Relaxed surfaces of InGaAl2O6 (C2/c)

Miller indices refer to the conventional cell with roughly a = 8.9 Å, b = 10.3 Å, c = 5.8 Å, beta = 115.2°. A slab's termination, or an adsorbate's site, needn't be the most stable one. Unless it was free, the lattice is the bulk crystal's, which may come from another functional.

A (100) slab (12 Al, 6 Ga, 6 In and 36 O atoms), relaxed in r2SCAN:
60
Lattice="5.7464 0 0 0 10.1361 0 0 0 24.4166" pbc="T T F"
O 0.7 4.677 6.781
O 3.573 5.459 6.781
O 5.294 0.686 7.141
Al 2.338 4.331 7.142
Al 5.211 5.805 7.142
O 2.421 9.45 7.141
O 2.807 2.62 7.247
O 5.68 7.517 7.247
In 1.456 1.02 8.028
In 4.329 9.116 8.028
Ga 4.33 1.959 8.055
Ga 1.457 8.177 8.055
O 0.093 2.622 8.916
O 2.966 7.514 8.916
O 2.17 4.663 8.989
O 5.043 5.473 8.989
O 3.342 0.846 9.232
O 0.468 9.29 9.232
Al 0.498 4.255 9.356
Al 3.371 5.881 9.356
Al 3.311 0.765 11.083
Al 0.438 9.372 11.083
O 0.496 4.347 11.169
O 3.369 5.79 11.169
O 1.571 0.58 11.282
O 3.792 2.534 11.347
O 0.918 7.602 11.347
O 4.444 9.556 11.282
Ga 5.307 3.032 12.208
In 2.434 3.977 12.208
In 5.307 6.159 12.208
Ga 2.434 7.104 12.208
O 3.296 0.58 13.135
O 1.075 2.534 13.069
O 3.949 7.602 13.069
O 0.423 9.556 13.135
O 4.371 4.347 13.248
O 1.498 5.79 13.248
Al 1.556 0.765 13.334
Al 4.429 9.372 13.334
Al 4.369 4.255 15.061
Al 1.496 5.881 15.061
O 1.525 0.846 15.184
O 4.399 9.29 15.184
O 2.697 4.663 15.428
O 5.571 5.473 15.428
O 4.774 2.622 15.501
O 1.901 7.514 15.501
In 3.411 1.02 16.388
Ga 0.537 1.959 16.362
Ga 3.41 8.177 16.362
In 0.538 9.116 16.388
O 2.06 2.62 17.17
O 4.933 7.517 17.17
O 5.32 0.686 17.276
Al 2.529 4.331 17.275
Al 5.402 5.805 17.275
O 2.446 9.45 17.276
O 4.167 4.677 17.636
O 1.294 5.459 17.636
